Relaxed structures: I41/a BaAu2O4(100) on Pmn21 Ag3PS4(110)

1 cell of BaAu2O4(100) on 1 of Ag3PS4(110), with [010] along [001]; the film is strained by +1.0% and −0.8% in the plane and +0.1% along its normal. The learned potential PET-MAD placed the film on the substrate, for up to three pairs of terminations. DFT then relaxed up to 6 Å on each side of the interface, with the rest of the substrate held and the rest of the film rigid, and the same atoms of each slab alone.

The interface (30 Ag, 24 Au, 12 Ba, 48 O, 10 P and 40 S atoms), relaxed in r2SCAN+rVV10:
164
Lattice="6.4887 0 0 0 10.2028 0 0 0 57.6" pbc="T T F"
S 2.796 2.796 6.758
S 5.881 5.704 7.262
Ag 0.504 3.482 7.356
Ag 3.563 4.923 7.765
S 2.809 9.901 7.786
S 5.54 1.504 8.073
P 3.485 1.573 8.247
Ag 0.564 9.786 8.768
P 0.024 6.141 9.155
S 2.07 6.284 9.213
S 5.683 7.964 9.654
Ag 3.175 8.554 9.815
Ag 0.364 2.407 10.14
S 2.875 2.144 10.163
S 5.83 4.733 10.506
Ag 3.256 4.637 10.789
Ag 6.468 8.892 11.851
Ag 3.581 0.639 12.213
S 2.545 8.57 12.206
S 6.021 1.161 12.257
Ag 0.337 5.295 12.703
S 2.776 5.39 13.219
P 3.411 7.319 13.586
S 5.451 7.331 13.572
P 0.167 1.714 14.141
S 2.207 1.702 14.154
S 6.021 3.643 14.508
Ag 3.581 3.738 15.023
S 5.789 0.463 15.52
S 2.776 7.871 15.47
Ag 0.337 8.394 15.514
Ag 3.223 0.141 15.875
Ag 6.468 4.287 16.928
S 2.545 3.965 17.284
Ag 3.581 6.236 17.29
S 6.021 6.759 17.334
Ag 0.337 0.69 17.78
S 2.776 0.785 18.296
S 5.451 2.725 18.65
P 3.411 2.714 18.663
P 0.167 7.311 19.218
S 2.207 7.3 19.231
S 6.021 9.24 19.585
Ag 3.581 9.335 20.1
S 2.776 3.266 20.547
Ag 0.337 3.789 20.591
S 5.789 6.06 20.597
Ag 3.223 5.738 20.953
Ag 6.468 9.884 22.006
Ag 3.581 1.631 22.367
S 6.021 2.154 22.411
S 2.545 9.562 22.361
Ag 0.337 6.287 22.858
S 2.776 6.382 23.373
P 3.411 8.311 23.74
S 5.451 8.323 23.727
P 0.167 2.706 24.295
S 2.207 2.694 24.308
S 6.021 4.635 24.662
Ag 3.581 4.73 25.178
S 2.776 8.864 25.624
S 5.789 1.455 25.675
Ag 0.337 9.386 25.669
Ag 3.168 1.168 26.126
Ag 6.142 5.704 26.993
Ag 3.423 6.854 27.124
S 2.37 4.699 27.539
S 5.618 8.12 27.53
Ag 0.405 1.612 27.996
S 5.503 3.765 28.53
S 2.879 1.675 28.605
S 2.097 8.326 28.825
P 3.502 3.618 28.909
P 0.13 8.325 29.336
S 6.17 0.068 30.029
Ag 3.713 9.952 30.105
Ag 0.401 4.421 30.417
Ag 3.489 6.915 30.365
S 5.982 6.989 30.701
S 2.995 4.376 30.846
Au 1.383 0.57 31.597
O 0.386 2.327 31.558
O 2.427 9.017 31.82
O 3.087 1.353 32.306
O 6.477 4.911 32.556
Au 2.999 3.182 33.042
Au 6.292 3.12 33.308
Ba 1.459 6.957 33.258
Ba 4.656 9.582 33.257
O 3.005 4.956 34
O 6.193 1.316 34.2
O 3.77 7.47 34.651
O 0.519 9.041 34.699
Au 1.476 0.594 34.782
O 2.499 2.356 34.824
Au 4.709 5.697 34.763
O 5.609 3.932 35.002
O 3.212 10.009 35.435
O 6.422 6.489 35.457
Ba 4.708 1.873 36.427
Ba 1.478 4.416 36.353
Au 3.095 8.25 36.386
Au 6.325 8.247 36.402
O 2.976 6.496 37.344
O 6.22 10.002 37.341
O 0.502 2.354 37.879
O 3.744 3.941 37.879
Au 1.459 0.596 37.991
Au 4.703 5.698 37.994
O 5.662 7.453 38.106
O 2.418 9.043 38.104
O 3.189 1.39 38.639
O 6.43 4.907 38.646
Au 3.079 3.145 39.599
Au 6.33 3.149 39.601
Ba 1.461 6.975 39.601
Ba 4.704 9.525 39.601
O 6.221 1.395 40.561
O 2.975 4.901 40.558
O 3.747 7.456 41.096
O 0.5 9.042 41.096
Au 1.458 0.597 41.21
Au 4.703 5.697 41.208
O 2.418 2.352 41.322
O 5.663 3.942 41.321
O 6.433 6.491 41.855
O 3.186 10.008 41.862
Ba 4.705 1.873 42.817
Ba 1.46 4.424 42.818
Au 6.323 8.247 42.816
Au 3.086 8.251 42.818
O 2.976 6.496 43.778
O 6.22 10.002 43.774
O 0.502 2.354 44.312
O 3.744 3.941 44.313
Au 1.459 0.596 44.424
Au 4.703 5.698 44.427
O 5.662 7.453 44.539
O 2.418 9.043 44.537
O 3.189 1.39 45.072
O 6.43 4.907 45.079
Au 3.075 3.143 46.045
Au 6.319 3.14 46.039
Ba 1.464 6.968 46.013
Ba 4.711 9.543 46.035
O 6.165 1.407 47.005
O 2.999 4.895 47.012
O 0.529 9.037 47.44
O 3.848 7.426 47.462
Au 1.407 0.619 47.627
Au 4.77 5.655 47.626
O 2.386 2.374 47.775
O 5.698 3.893 47.782
O 0.018 6.421 48.265
O 3.118 10.041 48.268
Au 6.331 8.248 49.164
Au 2.991 8.269 49.152
Ba 4.662 1.751 49.338
Ba 1.561 4.514 49.279
O 6.154 10.047 49.86
O 2.806 6.669 50.276
O 3.836 3.982 50.51
Au 4.557 5.789 50.622
O 5.686 7.372 50.819

The strained slab of I41/a BaAu2O4(100) alone (24 Au, 12 Ba and 48 O atoms), relaxed in r2SCAN+rVV10:
84
Lattice="6.4887 0 0 0 10.2028 0 0 0 33.6" pbc="T T F"
O 0.386 2.234 7.18
Au 1.637 0.758 7.422
O 2.345 9.129 7.612
O 3.445 1.476 7.838
O 0.058 4.942 8.121
Ba 1.54 6.907 8.722
Au 6.312 3.165 8.825
Ba 4.659 9.559 8.757
Au 3.262 3.141 8.88
O 3.086 4.932 9.724
O 6.153 1.349 9.755
O 3.787 7.478 10.247
O 0.493 9.021 10.246
Au 1.416 0.581 10.379
Au 4.776 5.733 10.395
O 2.326 2.347 10.547
O 5.69 3.965 10.564
O 0.011 6.534 11.009
O 3.186 10.017 10.983
Ba 4.722 1.885 12
Ba 1.484 4.466 11.985
Au 3.105 8.272 11.967
Au 6.352 8.264 11.98
O 2.999 6.52 12.934
O 6.242 10.026 12.931
O 0.525 2.378 13.469
O 3.766 3.964 13.469
Au 1.481 0.619 13.581
Au 4.725 5.722 13.583
O 5.685 7.477 13.696
O 2.441 9.067 13.694
O 3.211 1.414 14.229
O 6.453 4.931 14.236
Au 3.101 3.169 15.189
Au 6.353 3.173 15.191
Ba 1.483 6.998 15.191
Ba 4.726 9.549 15.191
O 2.998 4.925 16.148
O 6.243 1.418 16.151
O 3.769 7.479 16.685
O 0.522 9.066 16.686
Au 1.481 0.62 16.8
Au 4.726 5.721 16.797
O 2.441 2.376 16.912
O 5.685 3.965 16.91
O 6.456 6.515 17.445
O 3.208 10.032 17.452
Ba 4.727 1.897 18.407
Ba 1.482 4.448 18.407
Au 3.109 8.274 18.407
Au 6.346 8.271 18.406
O 2.999 6.52 19.367
O 6.242 10.026 19.364
O 0.525 2.378 19.902
O 3.766 3.964 19.902
Au 1.481 0.619 20.014
Au 4.725 5.722 20.017
O 5.685 7.477 20.129
O 2.441 9.067 20.127
O 3.211 1.414 20.662
O 6.453 4.931 20.669
Au 3.097 3.167 21.635
Au 6.341 3.164 21.629
Ba 1.486 6.992 21.602
Ba 4.733 9.567 21.625
O 6.187 1.431 22.595
O 3.022 4.919 22.602
O 0.552 9.06 23.029
O 3.87 7.45 23.052
Au 1.429 0.643 23.217
Au 4.793 5.679 23.215
O 2.409 2.397 23.365
O 5.72 3.916 23.372
O 0.04 6.445 23.855
O 3.14 10.065 23.858
Au 3.013 8.293 24.742
Au 6.353 8.272 24.754
Ba 4.685 1.774 24.928
Ba 1.584 4.538 24.868
O 6.176 10.07 25.45
O 2.829 6.692 25.866
O 3.859 4.006 26.099
Au 4.58 5.813 26.211
O 5.708 7.396 26.409

The interface (30 Ag, 24 Au, 12 Ba, 48 O, 10 P and 40 S atoms), relaxed in r2SCAN+rVV10:
164
Lattice="6.4887 0 0 0 10.2028 0 0 0 57.6" pbc="T T F"
S 2.796 2.796 6.652
Ag 0.504 3.482 7.249
S 5.881 5.704 7.156
Ag 3.563 4.923 7.659
S 2.809 9.901 7.679
S 5.54 1.504 7.967
P 3.485 1.573 8.141
Ag 0.564 9.786 8.662
P 0.024 6.141 9.048
S 2.07 6.284 9.107
S 5.683 7.964 9.547
Ag 3.175 8.554 9.709
Ag 0.364 2.407 10.033
S 2.875 2.144 10.057
S 5.83 4.733 10.4
Ag 3.256 4.637 10.683
Ag 6.468 8.892 11.745
Ag 3.581 0.639 12.106
S 2.545 8.57 12.1
S 6.021 1.161 12.151
Ag 0.337 5.295 12.597
S 2.776 5.39 13.113
P 3.411 7.319 13.479
S 5.451 7.331 13.466
P 0.167 1.714 14.035
S 2.207 1.702 14.048
S 6.021 3.643 14.401
Ag 3.581 3.738 14.917
S 5.789 0.463 15.414
S 2.776 7.871 15.363
Ag 0.337 8.394 15.408
Ag 3.223 0.141 15.769
Ag 6.468 4.287 16.822
S 2.545 3.965 17.177
Ag 3.581 6.236 17.183
S 6.021 6.759 17.228
Ag 0.337 0.69 17.674
S 2.776 0.785 18.19
S 5.451 2.725 18.543
P 3.411 2.714 18.556
P 0.167 7.311 19.112
S 2.207 7.3 19.125
S 6.021 9.24 19.479
Ag 3.581 9.335 19.994
S 2.776 3.266 20.441
Ag 0.337 3.789 20.485
S 5.789 6.06 20.491
Ag 3.223 5.738 20.846
Ag 6.468 9.884 21.899
Ag 3.581 1.631 22.261
S 6.021 2.154 22.305
S 2.545 9.562 22.255
Ag 0.337 6.287 22.751
S 2.776 6.382 23.267
P 3.411 8.311 23.634
S 5.451 8.323 23.621
P 0.167 2.706 24.189
S 2.207 2.694 24.202
S 6.021 4.635 24.556
Ag 3.581 4.73 25.071
S 2.776 8.864 25.518
S 5.789 1.455 25.568
Ag 0.337 9.386 25.562
Ag 3.215 1.142 25.946
Ag 6.209 5.454 26.913
Ag 3.53 7.071 27.195
S 2.354 4.835 27.323
S 6.001 7.859 27.399
Ag 0.248 1.491 27.988
S 2.796 1.618 28.434
S 5.39 3.703 28.523
P 3.361 3.574 28.59
S 2.391 8.422 29.186
P 0.355 8.198 29.271
S 6.128 10.055 29.887
Ag 3.781 6.585 30.089
S 2.621 4.405 30.498
Ag 4.145 1.402 30.624
S 6.177 6.794 30.583
Ag 0.196 4.008 30.659
Au 1.258 0.426 31.424
O 6.013 2.072 31.704
O 3.422 3.675 31.656
O 2.821 0.992 32.583
O 6.073 4.66 32.762
Ba 4.366 9.286 33.306
Au 2.615 2.812 33.379
Au 5.763 2.865 33.489
Ba 1.048 6.523 33.459
O 5.697 1.016 34.342
O 2.563 4.598 34.293
O 3.359 7.173 34.755
O 0.064 8.709 34.771
Au 0.997 0.271 34.892
Au 4.289 5.392 34.962
O 1.941 2.034 35.066
O 5.22 3.656 35.26
O 2.761 9.681 35.462
O 6.013 6.2 35.589
Au 2.669 7.959 36.496
Au 5.904 7.954 36.527
Ba 4.265 1.555 36.575
Ba 1.045 4.116 36.579
O 2.561 6.206 37.477
O 5.804 9.713 37.474
O 0.087 2.064 38.011
O 3.329 3.651 38.012
Au 1.044 0.306 38.124
Au 4.288 5.408 38.126
O 5.247 7.164 38.238
O 2.003 8.754 38.237
O 2.774 1.1 38.771
O 6.015 4.617 38.778
Au 2.664 2.856 39.732
Au 5.915 2.86 39.733
Ba 1.046 6.685 39.733
Ba 4.289 9.236 39.734
O 5.805 1.105 40.693
O 2.56 4.612 40.69
O 3.332 7.166 41.228
O 0.085 8.752 41.228
Au 1.043 0.307 41.343
Au 4.288 5.407 41.34
O 2.003 2.062 41.455
O 5.248 3.652 41.453
O 6.018 6.202 41.988
O 2.771 9.719 41.995
Ba 4.29 1.584 42.95
Au 5.908 7.957 42.949
Ba 1.045 4.134 42.95
Au 2.671 7.961 42.95
O 2.561 6.206 43.91
O 5.804 9.713 43.907
O 0.087 2.064 44.445
O 3.329 3.651 44.445
Au 1.044 0.306 44.557
Au 4.288 5.408 44.559
O 5.247 7.164 44.671
O 2.003 8.754 44.67
O 2.774 1.1 45.204
O 6.015 4.617 45.212
Ba 1.079 6.7 46.085
Ba 4.322 9.23 46.108
Au 2.655 2.85 46.205
Au 5.889 2.861 46.204
O 5.748 1.157 47.231
O 2.531 4.58 47.196
O 3.278 7.104 47.535
O 0.073 8.819 47.514
Au 1.018 0.367 47.739
Au 4.286 5.386 47.727
O 1.968 2.116 47.945
O 5.249 3.641 47.933
O 2.792 9.743 48.138
O 6.079 6.175 48.16
Au 2.753 8.082 49.244
Au 6.252 7.888 49.259
Ba 0.961 4.485 49.431
Ba 4.26 0.832 49.797
O 6.253 9.626 50.113
O 2.527 6.356 50.262
Au 4.39 6.301 50.826
O 2.701 9.242 50.77
O 6.275 6.703 50.892

The strained slab of I41/a BaAu2O4(100) alone (24 Au, 12 Ba and 48 O atoms), relaxed in r2SCAN+rVV10:
84
Lattice="6.4887 0 0 0 10.2028 0 0 0 33.6" pbc="T T F"
Au 1.109 1.137 7.292
O 5.692 1.414 7.289
O 2.847 4.163 7.422
O 2.964 1.216 7.84
O 5.852 4.413 7.974
Ba 1.23 6.025 8.569
Au 5.725 2.708 8.838
Ba 4.491 9.466 8.783
Au 2.747 2.936 8.877
O 5.865 1.028 9.978
O 2.688 4.557 10.032
O 3.474 7.133 10.19
O 0.218 8.691 10.199
Au 1.181 0.234 10.397
Au 4.46 5.398 10.401
O 2.19 1.951 10.562
O 5.446 3.662 10.58
O 6.213 6.2 10.91
O 2.934 9.631 10.933
Au 2.812 7.901 11.938
Au 6.068 7.91 11.94
Ba 4.4 1.546 12.072
Ba 1.155 4.071 12.074
O 2.706 6.155 12.931
O 5.949 9.661 12.928
O 0.232 2.013 13.466
O 3.474 3.599 13.466
Au 1.188 0.255 13.578
Au 4.432 5.357 13.581
O 5.392 7.112 13.693
O 2.148 8.702 13.691
O 2.918 1.049 14.226
O 6.16 4.566 14.233
Au 2.808 2.804 15.186
Au 6.06 2.808 15.188
Ba 1.19 6.633 15.188
Ba 4.434 9.184 15.188
O 5.95 1.053 16.148
O 2.704 4.56 16.145
O 3.476 7.114 16.683
O 0.229 8.701 16.683
Au 1.188 0.255 16.797
Au 4.433 5.356 16.795
O 2.147 2.011 16.909
O 5.392 3.6 16.908
O 6.163 6.15 17.442
O 2.915 9.667 17.449
Ba 4.434 1.532 18.404
Ba 1.189 4.083 18.405
Au 2.816 7.909 18.404
Au 6.053 7.906 18.403
O 2.706 6.155 19.364
O 5.949 9.661 19.361
O 0.232 2.013 19.899
O 3.474 3.599 19.899
Au 1.188 0.255 20.011
Au 4.432 5.357 20.014
O 5.392 7.112 20.126
O 2.148 8.702 20.124
O 2.918 1.049 20.659
O 6.16 4.566 20.666
Ba 1.223 6.648 21.539
Ba 4.466 9.178 21.563
Au 2.799 2.799 21.66
Au 6.034 2.81 21.658
O 5.892 1.106 22.686
O 2.676 4.529 22.651
O 3.422 7.053 22.989
O 0.217 8.767 22.969
Au 1.162 0.316 23.193
Au 4.431 5.334 23.181
O 2.113 2.064 23.4
O 5.393 3.589 23.388
O 6.224 6.123 23.614
O 2.937 9.691 23.592
Au 6.396 7.836 24.713
Au 2.898 8.03 24.699
Ba 1.105 4.434 24.886
Ba 4.404 0.78 25.252
O 6.397 9.574 25.567
O 2.672 6.305 25.717
O 2.846 9.19 26.224
Au 4.535 6.25 26.28
O 6.419 6.652 26.347

The interface (30 Ag, 24 Au, 12 Ba, 48 O, 10 P and 40 S atoms), relaxed in r2SCAN+rVV10:
164
Lattice="6.4887 0 0 0 10.2028 0 0 0 57.6" pbc="T T F"
S 2.796 2.796 6.586
S 5.881 5.704 7.09
Ag 0.504 3.482 7.183
Ag 3.563 4.923 7.592
S 2.809 9.901 7.613
S 5.54 1.504 7.901
P 3.485 1.573 8.074
Ag 0.564 9.786 8.596
P 0.024 6.141 8.982
S 2.07 6.284 9.041
S 5.683 7.964 9.481
Ag 3.175 8.554 9.642
S 2.875 2.144 9.991
Ag 0.364 2.407 9.967
S 5.83 4.733 10.334
Ag 3.256 4.637 10.616
Ag 6.468 8.892 11.679
Ag 3.581 0.639 12.04
S 2.545 8.57 12.034
S 6.021 1.161 12.084
Ag 0.337 5.295 12.531
S 2.776 5.39 13.047
P 3.411 7.319 13.413
S 5.451 7.331 13.4
P 0.167 1.714 13.969
S 2.207 1.702 13.982
S 6.021 3.643 14.335
Ag 3.581 3.738 14.851
S 5.789 0.463 15.348
S 2.776 7.871 15.297
Ag 0.337 8.394 15.342
Ag 3.223 0.141 15.703
Ag 6.468 4.287 16.756
S 2.545 3.965 17.111
Ag 3.581 6.236 17.117
S 6.021 6.759 17.162
Ag 0.337 0.69 17.608
S 2.776 0.785 18.124
P 3.411 2.714 18.49
S 5.451 2.725 18.477
P 0.167 7.311 19.046
S 2.207 7.3 19.059
S 6.021 9.24 19.412
Ag 3.581 9.335 19.928
S 2.776 3.266 20.374
Ag 0.337 3.789 20.419
S 5.789 6.06 20.425
Ag 3.223 5.738 20.78
Ag 6.468 9.884 21.833
Ag 3.581 1.631 22.194
S 6.021 2.154 22.239
S 2.545 9.562 22.188
Ag 0.337 6.287 22.685
S 2.776 6.382 23.201
P 3.411 8.311 23.567
S 5.451 8.323 23.554
P 0.167 2.706 24.123
S 2.207 2.694 24.136
S 6.021 4.635 24.489
Ag 3.581 4.73 25.005
S 5.789 1.455 25.502
S 2.776 8.864 25.452
Ag 0.337 9.386 25.496
Ag 3.212 1.124 25.843
Ag 0.139 5.146 26.898
S 2.683 5.112 27.286
Ag 3.771 7.419 27.326
S 6.214 7.622 27.55
Ag 0.548 1.948 27.587
S 2.931 1.792 28.273
P 3.498 3.717 28.539
S 5.527 3.787 28.748
S 2.444 8.432 29.225
S 6.237 0.249 29.32
P 0.423 8.565 29.279
S 2.561 4.398 30.333
Ag 4.099 0.284 30.357
Ag 6.058 5.227 30.729
S 6.189 7.676 31.132
Ag 3.639 7.591 31.291
O 2.8 3.221 31.413
O 2.411 0.263 31.673
Au 1.239 1.898 31.883
O 0.138 3.569 32.104
O 6.19 0.757 32.372
Au 6.418 9.142 33.18
Au 3.026 9.305 33.233
Ba 4.573 2.643 33.44
Ba 1.347 5.364 33.503
O 6.364 7.393 34.195
O 3.018 0.833 34.573
O 5.553 4.878 34.817
O 2.227 3.347 34.91
Au 4.609 6.648 34.858
O 3.644 8.371 34.904
Au 1.276 1.59 35.013
O 0.282 10.021 34.964
O 2.899 5.89 35.599
O 6.009 2.362 35.654
Ba 1.382 7.992 36.529
Ba 4.586 0.25 36.578
Au 2.989 4.135 36.577
Au 6.193 4.122 36.571
O 3.107 2.382 37.51
O 6.35 5.889 37.513
O 5.583 8.444 38.048
O 2.336 10.031 38.048
Au 1.379 1.586 38.16
Au 4.624 6.687 38.162
O 0.419 3.342 38.273
O 3.664 4.931 38.275
O 6.138 0.792 38.807
O 2.896 7.478 38.815
Ba 4.623 2.86 39.77
Ba 1.377 5.41 39.77
Au 2.996 9.236 39.77
Au 6.248 9.239 39.768
O 3.106 0.787 40.73
O 6.352 7.484 40.727
O 2.338 3.343 41.265
O 5.58 4.929 41.264
Au 1.379 1.585 41.379
Au 4.623 6.688 41.376
O 3.664 8.443 41.489
O 0.42 10.033 41.491
O 6.141 2.376 42.031
O 2.893 5.893 42.024
Ba 4.622 0.309 42.986
Au 3.004 4.138 42.985
Au 6.241 4.134 42.986
Ba 1.378 7.961 42.986
O 3.107 2.382 43.943
O 6.35 5.889 43.946
O 5.583 8.444 44.481
O 2.336 10.031 44.481
Au 1.379 1.586 44.593
Au 4.624 6.687 44.595
O 0.419 3.342 44.706
O 3.664 4.931 44.708
O 6.138 0.792 45.241
O 2.896 7.478 45.248
Ba 1.368 5.362 46.128
Au 3.013 9.24 46.204
Au 6.298 9.239 46.208
Ba 4.599 2.787 46.291
O 6.47 7.48 47.13
O 3.099 0.758 47.23
O 5.603 4.905 47.614
Au 4.723 6.704 47.672
O 2.369 3.284 47.841
O 3.81 8.461 47.847
Au 1.377 1.546 47.926
O 0.421 9.996 47.963
O 2.96 5.934 48.081
O 6.164 2.317 48.666
Au 2.804 4.463 49.442
Au 6.134 4.182 49.462
Ba 4.683 0.098 49.614
Ba 1.431 7.668 49.651
O 6.114 5.772 50.587
Au 4.612 7.093 50.83
O 5.923 8.525 50.784
O 3.193 5.654 50.925
O 3.32 8.53 50.981

The strained slab of I41/a BaAu2O4(100) alone (24 Au, 12 Ba and 48 O atoms), relaxed in r2SCAN+rVV10:
84
Lattice="6.4887 0 0 0 10.2028 0 0 0 33.6" pbc="T T F"
O 2.777 0.564 7.282
O 2.651 3.408 7.287
Au 1.355 1.981 7.364
O 0.063 3.42 7.438
O 6.363 0.654 7.581
Ba 4.565 2.548 8.625
Ba 1.302 5.229 8.63
Au 6.377 9.3 8.737
Au 3.153 9.54 8.737
O 6.344 7.445 9.571
O 3.05 0.77 10.13
O 5.589 4.889 10.225
O 2.236 3.314 10.319
Au 4.63 6.646 10.26
O 3.616 8.363 10.329
Au 1.292 1.571 10.502
O 0.383 9.997 10.603
O 2.913 5.83 10.931
O 6.046 2.358 11.047
Ba 1.409 7.868 11.919
Au 2.996 4.113 11.973
Au 6.209 4.117 11.973
Ba 4.634 0.229 12.084
O 3.106 2.358 12.933
O 6.35 5.864 12.936
O 5.582 8.42 13.471
O 2.335 10.006 13.471
Au 1.378 1.562 13.583
Au 4.623 6.662 13.586
O 0.419 3.317 13.696
O 3.663 4.907 13.698
O 6.137 0.768 14.231
O 2.896 7.453 14.238
Ba 4.622 2.835 15.193
Ba 1.377 5.386 15.193
Au 2.995 9.211 15.193
Au 6.247 9.215 15.192
O 6.351 7.459 16.15
O 3.105 0.763 16.153
O 2.337 3.318 16.688
O 5.579 4.905 16.688
Au 1.379 1.561 16.802
Au 4.623 6.663 16.8
O 3.663 8.419 16.913
O 0.419 10.008 16.914
O 2.893 5.869 17.447
O 6.14 2.352 17.455
Ba 4.621 0.284 18.41
Au 3.003 4.114 18.408
Au 6.24 4.11 18.41
Ba 1.377 7.936 18.41
O 3.106 2.358 19.366
O 6.35 5.864 19.369
O 5.582 8.42 19.904
O 2.335 10.006 19.904
Au 1.378 1.562 20.016
Au 4.623 6.662 20.019
O 0.419 3.317 20.129
O 3.663 4.907 20.131
O 6.137 0.768 20.664
O 2.896 7.453 20.671
Ba 1.367 5.338 21.551
Au 3.012 9.215 21.628
Au 6.297 9.215 21.631
Ba 4.598 2.762 21.714
O 6.469 7.456 22.554
O 3.098 0.734 22.654
O 5.602 4.88 23.037
Au 4.722 6.679 23.096
Au 1.376 1.522 23.35
O 2.369 3.26 23.265
O 3.809 8.437 23.271
O 0.42 9.972 23.386
O 2.959 5.909 23.504
O 6.163 2.292 24.089
Au 6.133 4.158 24.885
Au 2.804 4.439 24.865
Ba 4.682 0.073 25.037
Ba 1.43 7.643 25.074
O 6.114 5.747 26.011
O 5.922 8.5 26.208
O 3.193 5.629 26.348
Au 4.611 7.069 26.253
O 3.319 8.506 26.404
